Relaxed crystal structures

Ag8Pt(BC4N4)7(CN)4 (P1), relaxed in r2SCAN:
{"group": "P1", "cell": {"a": 12.037, "b": 12.038, "c": 9.828, "alpha": 90.32, "beta": 89.57, "gamma": 89.65}, "sites": [["Ag", "1a", 0, 0, 0], ["Ag", "1a", -0.0028, 0.0027, 0.523], ["Ag", "1a", -0.0107, 0.5104, 0.0808], ["Ag", "1a", 0.0012, 0.4968, 0.4642], ["Ag", "1a", 0.4892, 0.01, -0.055], ["Ag", "1a", 0.5014, -0.002, 0.5461], ["Ag", "1a", 0.4973, 0.5016, 0.0208], ["Ag", "1a", 0.5079, 0.5028, 0.4487], ["Pt", "1a", 0.2631, 0.2463, 0.254], ["B", "1a", 0.2333, 0.285, 0.74], ["B", "1a", 0.2579, 0.776, 0.2522], ["B", "1a", 0.2401, 0.7324, 0.7518], ["B", "1a", 0.7393, 0.2271, 0.2492], ["B", "1a", 0.7592, 0.2666, 0.7553], ["B", "1a", 0.739, 0.7701, 0.2531], ["B", "1a", 0.7538, 0.7308, 0.7573], ["C", "1a", 0.1515, 0.1298, 0.2196], ["C", "1a", 0.1466, 0.3597, 0.2448], ["C", "1a", 0.3764, 0.3626, 0.2482], ["C", "1a", 0.375, 0.1331, 0.305], ["C", "1a", 0.1506, 0.2092, 0.6563], ["C", "1a", 0.161, 0.36, 0.8405], ["C", "1a", 0.3074, 0.3625, 0.6467], ["C", "1a", 0.3152, 0.2032, 0.8167], ["C", "1a", 0.1717, 0.6998, 0.1743], ["C", "1a", 0.1899, 0.8483, 0.3588], ["C", "1a", 0.3215, 0.8506, 0.1458], ["C", "1a", 0.3453, 0.7025, 0.3319], ["C", "1a", 0.1734, 0.6581, 0.6466], ["C", "1a", 0.1561, 0.8098, 0.8343], ["C", "1a", 0.3245, 0.8141, 0.6793], ["C", "1a", 0.3076, 0.651, 0.8479], ["C", "1a", 0.6629, 0.1624, 0.1459], ["C", "1a", 0.6675, 0.2982, 0.354], ["C", "1a", 0.8137, 0.3131, 0.1682], ["C", "1a", 0.8145, 0.1424, 0.3298], ["C", "1a", 0.6768, 0.1836, 0.6822], ["C", "1a", 0.683, 0.3462, 0.8463], ["C", "1a", 0.8321, 0.3364, 0.6512], ["C", "1a", 0.8435, 0.1948, 0.8423], ["C", "1a", 0.6484, 0.7038, 0.1708], ["C", "1a", 0.6829, 0.834, 0.3762], ["C", "1a", 0.7991, 0.8528, 0.1532], ["C", "1a", 0.8267, 0.6842, 0.3106], ["C", "1a", 0.6899, 0.6503, 0.6561], ["C", "1a", 0.6647, 0.8131, 0.8225], ["C", "1a", 0.8416, 0.8063, 0.6809], ["C", "1a", 0.8191, 0.6606, 0.8684], ["N", "1a", 0.0884, 0.0649, 0.1802], ["N", "1a", 0.0768, 0.4269, 0.2592], ["N", "1a", 0.4425, 0.4317, 0.2293], ["N", "1a", 0.4363, 0.0697, 0.3528], ["N", "1a", 0.0888, 0.1493, 0.6061], ["N", "1a", 0.1049, 0.4157, 0.9077], ["N", "1a", 0.3656, 0.4193, 0.5855], ["N", "1a", 0.3769, 0.1399, 0.8612], ["N", "1a", 0.1061, 0.6481, 0.1182], ["N", "1a", 0.1376, 0.8964, 0.4382], ["N", "1a", 0.3693, 0.9023, 0.0668], ["N", "1a", 0.4096, 0.6518, 0.392], ["N", "1a", 0.124, 0.6005, 0.5756], ["N", "1a", 0.0977, 0.8719, 0.8888], ["N", "1a", 0.3843, 0.8789, 0.6347], ["N", "1a", 0.3582, 0.5895, 0.9123], ["N", "1a", 0.6093, 0.1147, 0.0691], ["N", "1a", 0.6196, 0.3546, 0.4293], ["N", "1a", 0.8642, 0.3791, 0.111], ["N", "1a", 0.8678, 0.0808, 0.3906], ["N", "1a", 0.6127, 0.1226, 0.6388], ["N", "1a", 0.6212, 0.4001, 0.9081], ["N", "1a", 0.8907, 0.3852, 0.5807], ["N", "1a", 0.9074, 0.1397, 0.897], ["N", "1a", 0.5843, 0.6548, 0.1087], ["N", "1a", 0.6424, 0.8778, 0.4687], ["N", "1a", 0.843, 0.9106, 0.0771], ["N", "1a", 0.8898, 0.6209, 0.352], ["N", "1a", 0.6387, 0.5945, 0.5848], ["N", "1a", 0.6, 0.8774, 0.8595], ["N", "1a", 0.9045, 0.8668, 0.6335], ["N", "1a", 0.8713, 0.6111, 0.9451]]}

Ag8Ga(BC4N4)7(CN)4 (R3), no spin, relaxed in r2SCAN:
{"group": "R3", "cell": {"a": 16.291, "c": 19.916}, "sites": [["Ag", "3a", 0, 0, 0], ["Ag", "3a", 0, 0, 0.4974], ["Ag", "9b", 0, 0.5061, 0.498], ["Ag", "9b", 0.1641, 0.8005, 0.3267], ["Ga", "3a", 0, 0, 0.2673], ["B", "3a", 0, 0, 0.7479], ["B", "9b", 0, 0.4945, 0.7482], ["B", "9b", 0.151, 0.3426, 0.5725], ["C", "3a", 0, 0, 0.1694], ["C", "3a", 0, 0, 0.6682], ["C", "9b", 0.0008, 0.4969, 0.6686], ["C", "9b", 0.0408, 0.9128, 0.2985], ["C", "9b", 0.0424, 0.2855, 0.5922], ["C", "9b", 0.0495, 0.5997, 0.7762], ["C", "9b", 0.0496, 0.581, 0.2653], ["C", "9b", 0.0495, 0.9436, 0.7744], ["C", "9b", 0.0546, 0.2773, 0.1067], ["C", "9b", 0.1638, 0.3562, 0.4938], ["C", "9b", 0.2018, 0.4441, 0.6063], ["C", "9b", 0.2104, 0.4395, 0.1076], ["N", "3a", 0, 0, 0.1115], ["N", "3a", 0, 0, 0.6104], ["N", "9b", 0.0015, 0.4987, 0.6108], ["N", "9b", 0.0096, 0.7701, 0.6188], ["N", "9b", 0.0655, 0.861, 0.3153], ["N", "9b", 0.0855, 0.6761, 0.7963], ["N", "9b", 0.0855, 0.9028, 0.7938], ["N", "9b", 0.0926, 0.3902, 0.2746], ["N", "9b", 0.0966, 0.4071, 0.7915], ["N", "9b", 0.1479, 0.0551, 0.9627], ["N", "9b", 0.1501, 0.0632, 0.4598], ["N", "9b", 0.1758, 0.3689, 0.4369]]}

Ag8Ir(BC4N4)7(CN)4 (P1), relaxed in r2SCAN:
{"group": "P1", "cell": {"a": 11.989, "b": 10.653, "c": 11.147, "alpha": 91.64, "beta": 87.94, "gamma": 90.75}, "sites": [["Ag", "1a", 0, 0, 0], ["Ag", "1a", -0.0487, -0.0607, 0.473], ["Ag", "1a", 0.0393, 0.476, -0.0215], ["Ag", "1a", 0.0302, 0.5008, 0.4749], ["Ag", "1a", 0.531, 0.0676, -0.0541], ["Ag", "1a", 0.5281, -0.0289, 0.4909], ["Ag", "1a", 0.4886, 0.444, -0.0238], ["Ag", "1a", 0.5216, 0.5363, 0.4886], ["Ir", "1a", 0.2748, 0.181, 0.2857], ["B", "1a", 0.2681, 0.2348, 0.6856], ["B", "1a", 0.2498, 0.746, 0.2526], ["B", "1a", 0.2638, 0.7443, 0.7539], ["B", "1a", 0.771, 0.2549, 0.2488], ["B", "1a", 0.7761, 0.2341, 0.7235], ["B", "1a", 0.7576, 0.6997, 0.2191], ["B", "1a", 0.7675, 0.7453, 0.7829], ["C", "1a", 0.1275, 0.1476, 0.2107], ["C", "1a", 0.2252, 0.3493, 0.3334], ["C", "1a", 0.3401, 0.2482, 0.1391], ["C", "1a", 0.4254, 0.1865, 0.3609], ["C", "1a", 0.229, 0.1671, 0.5643], ["C", "1a", 0.1727, 0.2911, 0.772], ["C", "1a", 0.3437, 0.3483, 0.6394], ["C", "1a", 0.3455, 0.1497, 0.7611], ["C", "1a", 0.1978, 0.6732, 0.1417], ["C", "1a", 0.1524, 0.773, 0.3501], ["C", "1a", 0.2895, 0.8873, 0.2298], ["C", "1a", 0.3485, 0.6733, 0.3079], ["C", "1a", 0.1778, 0.6568, 0.685], ["C", "1a", 0.195, 0.8414, 0.837], ["C", "1a", 0.3377, 0.8192, 0.658], ["C", "1a", 0.3412, 0.6626, 0.8326], ["C", "1a", 0.6897, 0.1951, 0.1531], ["C", "1a", 0.7039, 0.348, 0.3366], ["C", "1a", 0.8659, 0.331, 0.179], ["C", "1a", 0.8225, 0.1472, 0.3239], ["C", "1a", 0.7102, 0.1214, 0.6615], ["C", "1a", 0.6858, 0.3271, 0.7807], ["C", "1a", 0.8593, 0.3001, 0.6308], ["C", "1a", 0.8456, 0.1764, 0.8262], ["C", "1a", 0.683, 0.6018, 0.1468], ["C", "1a", 0.6771, 0.793, 0.2925], ["C", "1a", 0.8354, 0.7791, 0.131], ["C", "1a", 0.8361, 0.6351, 0.31], ["C", "1a", 0.6899, 0.6883, 0.6826], ["C", "1a", 0.6882, 0.8222, 0.874], ["C", "1a", 0.8555, 0.836, 0.7189], ["C", "1a", 0.8354, 0.6396, 0.8441], ["N", "1a", 0.0481, 0.1132, 0.1627], ["N", "1a", 0.1839, 0.4431, 0.3654], ["N", "1a", 0.383, 0.297, 0.0575], ["N", "1a", 0.507, 0.1661, 0.41], ["N", "1a", 0.2213, 0.1384, 0.4644], ["N", "1a", 0.1129, 0.3411, 0.8404], ["N", "1a", 0.3992, 0.4291, 0.6039], ["N", "1a", 0.4061, 0.0998, 0.821], ["N", "1a", 0.1536, 0.6169, 0.0671], ["N", "1a", 0.0822, 0.8101, 0.4142], ["N", "1a", 0.3031, 0.9941, 0.2402], ["N", "1a", 0.4217, 0.6262, 0.3523], ["N", "1a", 0.1142, 0.5962, 0.6334], ["N", "1a", 0.1424, 0.9112, 0.8952], ["N", "1a", 0.3902, 0.8749, 0.5887], ["N", "1a", 0.3965, 0.6026, 0.8903], ["N", "1a", 0.6323, 0.1539, 0.0812], ["N", "1a", 0.6558, 0.4174, 0.3993], ["N", "1a", 0.9315, 0.3894, 0.1264], ["N", "1a", 0.8595, 0.0699, 0.3796], ["N", "1a", 0.6598, 0.038, 0.6223], ["N", "1a", 0.6156, 0.3875, 0.8247], ["N", "1a", 0.9229, 0.3453, 0.5646], ["N", "1a", 0.8953, 0.1283, 0.898], ["N", "1a", 0.6243, 0.5351, 0.0951], ["N", "1a", 0.6191, 0.8609, 0.3461], ["N", "1a", 0.8933, 0.8388, 0.0702], ["N", "1a", 0.897, 0.5946, 0.376], ["N", "1a", 0.6302, 0.6533, 0.61], ["N", "1a", 0.6247, 0.8792, 0.9326], ["N", "1a", 0.9189, 0.8978, 0.6663], ["N", "1a", 0.8913, 0.5657, 0.8844]]}

Ag8Pt(BC4N4)7(CN)4 (Cm), relaxed in PBE0:
{"group": "Cm", "cell": {"a": 16.463, "b": 16.968, "c": 11.111, "beta": 90.1}, "sites": [["Ag", "2a", 0, 0, 0], ["Ag", "2a", 0.0056, 0, 0.4914], ["Ag", "2a", 0.4723, 0, 0.501], ["Ag", "2a", 0.5061, 0, 0.0195], ["Ag", "4b", 0.2373, 0.2476, 0.0163], ["Ag", "4b", 0.2478, 0.2461, 0.5213], ["Pt", "2a", 0.7225, 0, 0.797], ["B", "2a", 0.2306, 0, 0.7712], ["B", "2a", 0.2405, 0, 0.2564], ["B", "2a", 0.7553, 0, 0.2837], ["B", "4b", 0.4866, 0.2522, 0.2702], ["B", "4b", 0.4993, 0.2495, 0.778], ["C", "2a", 0.1454, 0, 0.7047], ["C", "2a", 0.1625, 0, 0.17], ["C", "2a", 0.2992, 0, 0.6725], ["C", "2a", 0.3214, 0, 0.1792], ["C", "2a", 0.6183, 0, 0.7086], ["C", "2a", 0.6792, 0, 0.1957], ["C", "2a", 0.8315, 0, 0.8656], ["C", "2a", 0.8389, 0, 0.2118], ["C", "4b", 0.0012, 0.3284, 0.8564], ["C", "4b", 0.006, 0.1764, 0.8661], ["C", "4b", 0.0677, 0.2479, 0.1938], ["C", "4b", 0.0732, 0.2461, 0.687], ["C", "4b", 0.2213, 0.3845, 0.8173], ["C", "4b", 0.2378, 0.0745, 0.8556], ["C", "4b", 0.2388, 0.0771, 0.3377], ["C", "4b", 0.2524, 0.4224, 0.3633], ["C", "4b", 0.41, 0.2574, 0.1842], ["C", "4b", 0.4179, 0.251, 0.7009], ["C", "4b", 0.4814, 0.1733, 0.3452], ["C", "4b", 0.4871, 0.3277, 0.3547], ["N", "2a", 0.0847, 0, 0.6539], ["N", "2a", 0.1059, 0, 0.1101], ["N", "2a", 0.3477, 0, 0.5987], ["N", "2a", 0.3816, 0, 0.1274], ["N", "2a", 0.5612, 0, 0.6487], ["N", "2a", 0.622, 0, 0.1368], ["N", "2a", 0.8982, 0, 0.8974], ["N", "2a", 0.9008, 0, 0.1645], ["N", "4b", 0.0002, 0.3842, 0.9145], ["N", "4b", 0.0141, 0.1237, 0.9293], ["N", "4b", 0.1253, 0.2402, 0.6194], ["N", "4b", 0.1267, 0.2478, 0.1392], ["N", "4b", 0.2217, 0.3201, 0.8509], ["N", "4b", 0.2392, 0.1331, 0.3954], ["N", "4b", 0.2425, 0.1254, 0.9229], ["N", "4b", 0.2513, 0.3643, 0.416], ["N", "4b", 0.3536, 0.2607, 0.1239], ["N", "4b", 0.3615, 0.2486, 0.6404], ["N", "4b", 0.477, 0.1143, 0.3949], ["N", "4b", 0.4877, 0.3844, 0.4106]]}

Ag8Nb(BC4N4)7(CN)4 (R3), relaxed in r2SCAN:
{"group": "R3", "cell": {"a": 16.309, "c": 19.742}, "sites": [["Ag", "3a", 0, 0, 0], ["Ag", "3a", 0, 0, 0.4813], ["Ag", "9b", 0.0026, 0.4905, 0.4901], ["Ag", "9b", 0.1672, 0.3723, 0.3185], ["Nb", "3a", 0, 0, 0.2768], ["B", "3a", 0, 0, 0.7359], ["B", "9b", 0.0019, 0.5103, 0.7421], ["B", "9b", 0.1492, 0.8036, 0.5651], ["C", "3a", 0, 0, 0.1696], ["C", "3a", 0, 0, 0.6555], ["C", "9b", 0.005, 0.5084, 0.6619], ["C", "9b", 0.037, 0.1397, 0.3062], ["C", "9b", 0.0404, 0.7508, 0.5844], ["C", "9b", 0.0472, 0.1056, 0.7628], ["C", "9b", 0.0476, 0.4519, 0.7717], ["C", "9b", 0.0498, 0.7761, 0.1005], ["C", "9b", 0.051, 0.4742, 0.2557], ["C", "9b", 0.1629, 0.7995, 0.486], ["C", "9b", 0.2024, 0.7571, 0.6016], ["C", "9b", 0.2028, 0.7645, 0.0998], ["N", "3a", 0, 0, 0.1107], ["N", "3a", 0, 0, 0.5972], ["N", "9b", 0.0078, 0.5073, 0.6036], ["N", "9b", 0.0138, 0.2344, 0.608], ["N", "9b", 0.0563, 0.2168, 0.3196], ["N", "9b", 0.081, 0.4093, 0.7924], ["N", "9b", 0.0815, 0.1821, 0.7826], ["N", "9b", 0.0891, 0.7047, 0.2663], ["N", "9b", 0.1012, 0.6946, 0.7846], ["N", "9b", 0.1475, 0.09, 0.9593], ["N", "9b", 0.1506, 0.0958, 0.4501], ["N", "9b", 0.1761, 0.7962, 0.4291]]}

Ag8Ta(BC4N4)7(CN)4 (R3), relaxed in r2SCAN:
{"group": "R3", "cell": {"a": 16.289, "c": 19.811}, "sites": [["Ag", "3a", 0, 0, 0], ["Ag", "3a", 0, 0, 0.4863], ["Ag", "9b", 0.002, 0.5112, 0.4933], ["Ag", "9b", 0.1656, 0.7958, 0.321], ["Ta", "3a", 0, 0, 0.2746], ["B", "3a", 0, 0, 0.7396], ["B", "9b", 0.0014, 0.4918, 0.7444], ["B", "9b", 0.1486, 0.3445, 0.5669], ["C", "3a", 0, 0, 0.169], ["C", "3a", 0, 0, 0.6595], ["C", "9b", 0.0041, 0.4964, 0.6644], ["C", "9b", 0.0367, 0.8994, 0.3058], ["C", "9b", 0.0398, 0.2885, 0.5864], ["C", "9b", 0.0476, 0.5961, 0.7738], ["C", "9b", 0.0475, 0.9418, 0.7664], ["C", "9b", 0.0503, 0.2741, 0.1027], ["C", "9b", 0.0513, 0.5772, 0.2581], ["C", "9b", 0.1623, 0.3615, 0.4881], ["C", "9b", 0.2018, 0.4449, 0.6026], ["C", "9b", 0.2037, 0.4386, 0.1025], ["N", "3a", 0, 0, 0.1103], ["N", "3a", 0, 0, 0.6014], ["N", "9b", 0.0065, 0.4999, 0.6064], ["N", "9b", 0.0132, 0.7783, 0.6108], ["N", "9b", 0.0561, 0.8421, 0.321], ["N", "9b", 0.0814, 0.6721, 0.7946], ["N", "9b", 0.082, 0.8997, 0.7861], ["N", "9b", 0.0897, 0.3844, 0.2684], ["N", "9b", 0.101, 0.407, 0.787], ["N", "9b", 0.1476, 0.0567, 0.9598], ["N", "9b", 0.1504, 0.0554, 0.4534], ["N", "9b", 0.1755, 0.3776, 0.4313]]}

Ag8Os(BC2N2)(BC4N4)7(CN)N (P1), relaxed in r2SCAN:
{"group": "P1", "cell": {"a": 11.397, "b": 11.761, "c": 10.923, "alpha": 91.25, "beta": 90.72, "gamma": 88.74}, "sites": [["Ag", "1a", 0, 0, 0], ["Ag", "1a", 0.0182, -0.0308, 0.5052], ["Ag", "1a", -0.0256, 0.4807, 0.002], ["Ag", "1a", -0.0157, 0.5073, 0.5208], ["Ag", "1a", 0.5182, -0.0075, 0.0347], ["Ag", "1a", 0.4629, 0.0285, 0.4264], ["Ag", "1a", 0.4914, 0.504, -0.037], ["Ag", "1a", 0.4567, 0.4953, 0.5302], ["B", "1a", 0.215, 0.2133, 0.3086], ["B", "1a", 0.2499, 0.2278, 0.774], ["B", "1a", 0.2536, 0.7261, 0.225], ["B", "1a", 0.2608, 0.7766, 0.7217], ["B", "1a", 0.7657, 0.2328, 0.2707], ["B", "1a", 0.7403, 0.2272, 0.7277], ["B", "1a", 0.7498, 0.7441, 0.2306], ["B", "1a", 0.742, 0.7344, 0.7325], ["Os", "1a", 0.3902, 0.2165, 0.2832], ["C", "1a", 0.1604, 0.3145, 0.3783], ["C", "1a", 0.3787, 0.3388, 0.16], ["C", "1a", 0.1333, 0.1359, 0.2351], ["C", "1a", 0.1844, 0.1416, 0.6848], ["C", "1a", 0.1547, 0.298, 0.8499], ["C", "1a", 0.3243, 0.3109, 0.6949], ["C", "1a", 0.3368, 0.1597, 0.8608], ["C", "1a", 0.172, 0.656, 0.1346], ["C", "1a", 0.1738, 0.809, 0.3062], ["C", "1a", 0.3461, 0.7955, 0.1521], ["C", "1a", 0.3225, 0.6411, 0.3123], ["C", "1a", 0.165, 0.6977, 0.659], ["C", "1a", 0.1975, 0.8572, 0.8197], ["C", "1a", 0.3247, 0.8497, 0.623], ["C", "1a", 0.3515, 0.6939, 0.7883], ["C", "1a", 0.7236, 0.1423, 0.1702], ["C", "1a", 0.6435, 0.2768, 0.3249], ["C", "1a", 0.8345, 0.33, 0.2073], ["C", "1a", 0.844, 0.1685, 0.3684], ["C", "1a", 0.657, 0.1564, 0.6384], ["C", "1a", 0.6604, 0.3034, 0.8161], ["C", "1a", 0.8168, 0.3138, 0.6545], ["C", "1a", 0.8252, 0.1478, 0.806], ["C", "1a", 0.6699, 0.6624, 0.1502], ["C", "1a", 0.6688, 0.8318, 0.3048], ["C", "1a", 0.834, 0.8099, 0.1438], ["C", "1a", 0.8259, 0.67, 0.3229], ["C", "1a", 0.6642, 0.6578, 0.6436], ["C", "1a", 0.6612, 0.8191, 0.8105], ["C", "1a", 0.8306, 0.8069, 0.6577], ["C", "1a", 0.8119, 0.6506, 0.82], ["N", "1a", 0.0752, 0.0851, 0.1667], ["N", "1a", 0.1227, 0.3929, 0.4318], ["N", "1a", 0.376, 0.4039, 0.0811], ["N", "1a", 0.4242, 0.088, 0.2256], ["N", "1a", 0.1358, 0.0788, 0.6212], ["N", "1a", 0.0824, 0.348, 0.902], ["N", "1a", 0.3794, 0.3692, 0.6364], ["N", "1a", 0.4023, 0.1095, 0.9208], ["N", "1a", 0.1101, 0.6047, 0.0717], ["N", "1a", 0.1145, 0.8672, 0.3661], ["N", "1a", 0.4157, 0.845, 0.1011], ["N", "1a", 0.3728, 0.5803, 0.3762], ["N", "1a", 0.0962, 0.6362, 0.6198], ["N", "1a", 0.1484, 0.9135, 0.8908], ["N", "1a", 0.3706, 0.9032, 0.5515], ["N", "1a", 0.4125, 0.6289, 0.8361], ["N", "1a", 0.6837, 0.0764, 0.1028], ["N", "1a", 0.5442, 0.2918, 0.343], ["N", "1a", 0.8844, 0.3975, 0.1552], ["N", "1a", 0.9005, 0.116, 0.4357], ["N", "1a", 0.5921, 0.1085, 0.5753], ["N", "1a", 0.6031, 0.3637, 0.8758], ["N", "1a", 0.8709, 0.3816, 0.6077], ["N", "1a", 0.8885, 0.0946, 0.8659], ["N", "1a", 0.6119, 0.6028, 0.0918], ["N", "1a", 0.6086, 0.8945, 0.3584], ["N", "1a", 0.8951, 0.8573, 0.0801], ["N", "1a", 0.8804, 0.6149, 0.3893], ["N", "1a", 0.6084, 0.5974, 0.5839], ["N", "1a", 0.6046, 0.8828, 0.8668], ["N", "1a", 0.8948, 0.8621, 0.606], ["N", "1a", 0.8603, 0.5867, 0.882]]}

Ag8Pd(BC4N4)7(CN)4 (P1), relaxed in r2SCAN:
{"group": "P1", "cell": {"a": 12.025, "b": 12.035, "c": 9.838, "alpha": 90.44, "beta": 89.55, "gamma": 89.54}, "sites": [["Ag", "1a", 0, 0, 0], ["Ag", "1a", -0.0038, 0.0015, 0.5167], ["Ag", "1a", -0.012, 0.5113, 0.0793], ["Ag", "1a", 0.0012, 0.4964, 0.458], ["Ag", "1a", 0.4884, 0.0109, -0.0596], ["Ag", "1a", 0.502, -0.0021, 0.5488], ["Ag", "1a", 0.4984, 0.5034, 0.0145], ["Ag", "1a", 0.5054, 0.5012, 0.4503], ["Pd", "1a", 0.2654, 0.2455, 0.2518], ["B", "1a", 0.2304, 0.2842, 0.7373], ["B", "1a", 0.2589, 0.7757, 0.2479], ["B", "1a", 0.2383, 0.7321, 0.7476], ["B", "1a", 0.7375, 0.2277, 0.2466], ["B", "1a", 0.7618, 0.267, 0.7518], ["B", "1a", 0.7375, 0.7702, 0.2505], ["B", "1a", 0.7543, 0.7311, 0.7551], ["C", "1a", 0.1532, 0.1291, 0.2195], ["C", "1a", 0.1481, 0.3595, 0.2404], ["C", "1a", 0.3796, 0.3621, 0.2422], ["C", "1a", 0.3773, 0.1323, 0.3048], ["C", "1a", 0.1484, 0.2077, 0.6536], ["C", "1a", 0.1575, 0.3599, 0.8367], ["C", "1a", 0.3045, 0.3611, 0.6436], ["C", "1a", 0.3125, 0.2032, 0.8151], ["C", "1a", 0.1723, 0.6997, 0.1701], ["C", "1a", 0.1908, 0.8478, 0.3548], ["C", "1a", 0.3226, 0.8502, 0.1417], ["C", "1a", 0.346, 0.7016, 0.3275], ["C", "1a", 0.172, 0.6584, 0.6415], ["C", "1a", 0.154, 0.8091, 0.8308], ["C", "1a", 0.323, 0.8142, 0.6767], ["C", "1a", 0.3061, 0.6503, 0.8427], ["C", "1a", 0.6615, 0.164, 0.1418], ["C", "1a", 0.6654, 0.2975, 0.3527], ["C", "1a", 0.8118, 0.3148, 0.1675], ["C", "1a", 0.813, 0.1423, 0.3259], ["C", "1a", 0.6789, 0.1831, 0.6809], ["C", "1a", 0.6857, 0.3482, 0.8412], ["C", "1a", 0.8343, 0.3351, 0.6462], ["C", "1a", 0.8459, 0.196, 0.84], ["C", "1a", 0.6468, 0.7058, 0.1662], ["C", "1a", 0.6814, 0.8329, 0.3749], ["C", "1a", 0.7984, 0.8539, 0.1528], ["C", "1a", 0.8249, 0.6831, 0.3065], ["C", "1a", 0.6898, 0.6499, 0.6553], ["C", "1a", 0.6657, 0.8144, 0.8201], ["C", "1a", 0.842, 0.8055, 0.6771], ["C", "1a", 0.8198, 0.6615, 0.8665], ["N", "1a", 0.0901, 0.0648, 0.1785], ["N", "1a", 0.0781, 0.4267, 0.2534], ["N", "1a", 0.4451, 0.4308, 0.2199], ["N", "1a", 0.4378, 0.0697, 0.3553], ["N", "1a", 0.0873, 0.1476, 0.6026], ["N", "1a", 0.101, 0.416, 0.9032], ["N", "1a", 0.3625, 0.4175, 0.5816], ["N", "1a", 0.3742, 0.1405, 0.8607], ["N", "1a", 0.1063, 0.648, 0.1148], ["N", "1a", 0.138, 0.8954, 0.4344], ["N", "1a", 0.3701, 0.9019, 0.0628], ["N", "1a", 0.4095, 0.6501, 0.3879], ["N", "1a", 0.1229, 0.601, 0.5699], ["N", "1a", 0.0954, 0.871, 0.886], ["N", "1a", 0.3834, 0.8791, 0.6339], ["N", "1a", 0.3576, 0.5889, 0.9062], ["N", "1a", 0.6084, 0.1172, 0.0637], ["N", "1a", 0.6176, 0.3531, 0.4292], ["N", "1a", 0.862, 0.3817, 0.1117], ["N", "1a", 0.8665, 0.0804, 0.386], ["N", "1a", 0.6146, 0.1214, 0.6396], ["N", "1a", 0.6241, 0.4035, 0.9018], ["N", "1a", 0.8925, 0.3834, 0.5746], ["N", "1a", 0.9092, 0.141, 0.896], ["N", "1a", 0.5828, 0.6584, 0.1021], ["N", "1a", 0.6413, 0.8758, 0.4684], ["N", "1a", 0.8426, 0.9123, 0.0781], ["N", "1a", 0.8878, 0.619, 0.3467], ["N", "1a", 0.6386, 0.5936, 0.5848], ["N", "1a", 0.6012, 0.8792, 0.8572], ["N", "1a", 0.9046, 0.8651, 0.6277], ["N", "1a", 0.8717, 0.6121, 0.9435]]}

Ag8Au(BC4N4)7(CN)4 (Cm), relaxed in r2SCAN:
{"group": "Cm", "cell": {"a": 16.836, "b": 16.947, "c": 10.333, "beta": 90.29}, "sites": [["Ag", "2a", 0, 0, 0], ["Ag", "2a", 0.0151, 0, 0.5552], ["Ag", "2a", 0.4927, 0, 0.0784], ["Ag", "2a", 0.5207, 0, 0.5233], ["Ag", "4b", 0.2457, 0.2464, 0.0371], ["Ag", "4b", 0.2499, 0.2431, 0.5311], ["Au", "2a", 0.7285, 0, 0.7806], ["B", "2a", 0.26, 0, 0.2973], ["B", "2a", 0.2644, 0, 0.7865], ["B", "2a", 0.772, 0, 0.2789], ["B", "4b", 0.4955, 0.2446, 0.7839], ["B", "4b", 0.4992, 0.2626, 0.2816], ["C", "2a", 0.1773, 0, 0.843], ["C", "2a", 0.1929, 0, 0.4043], ["C", "2a", 0.3244, 0, 0.9045], ["C", "2a", 0.3466, 0, 0.3575], ["C", "2a", 0.6129, 0, 0.8216], ["C", "2a", 0.7008, 0, 0.3789], ["C", "2a", 0.8465, 0, 0.7929], ["C", "2a", 0.855, 0, 0.3515], ["C", "4b", 0.0019, 0.3196, 0.208], ["C", "4b", 0.0022, 0.3289, 0.6899], ["C", "4b", 0.0693, 0.2541, 0.8796], ["C", "4b", 0.0772, 0.2333, 0.3684], ["C", "4b", 0.2298, 0.3834, 0.7554], ["C", "4b", 0.2495, 0.0779, 0.2142], ["C", "4b", 0.2651, 0.423, 0.1926], ["C", "4b", 0.2773, 0.0756, 0.6998], ["C", "4b", 0.4156, 0.2391, 0.8636], ["C", "4b", 0.4211, 0.2665, 0.367], ["C", "4b", 0.4974, 0.3236, 0.7024], ["C", "4b", 0.4969, 0.3349, 0.1837], ["N", "2a", 0.1149, 0, 0.8879], ["N", "2a", 0.1409, 0, 0.4763], ["N", "2a", 0.3661, 0, 0.9932], ["N", "2a", 0.4112, 0, 0.3947], ["N", "2a", 0.5525, 0, 0.8746], ["N", "2a", 0.6471, 0, 0.4476], ["N", "2a", 0.9108, 0, 0.8324], ["N", "2a", 0.9161, 0, 0.4019], ["N", "4b", 0.0011, 0.1184, 0.6448], ["N", "4b", 0.0062, 0.381, 0.1608], ["N", "4b", 0.0073, 0.3827, 0.6224], ["N", "4b", 0.1239, 0.2513, 0.9468], ["N", "4b", 0.1355, 0.2339, 0.4273], ["N", "4b", 0.2326, 0.3209, 0.711], ["N", "4b", 0.2423, 0.137, 0.1605], ["N", "4b", 0.2596, 0.3658, 0.1331], ["N", "4b", 0.286, 0.1296, 0.6338], ["N", "4b", 0.3574, 0.2351, 0.9213], ["N", "4b", 0.3629, 0.27, 0.4247], ["N", "4b", 0.4933, 0.3888, 0.1163]]}
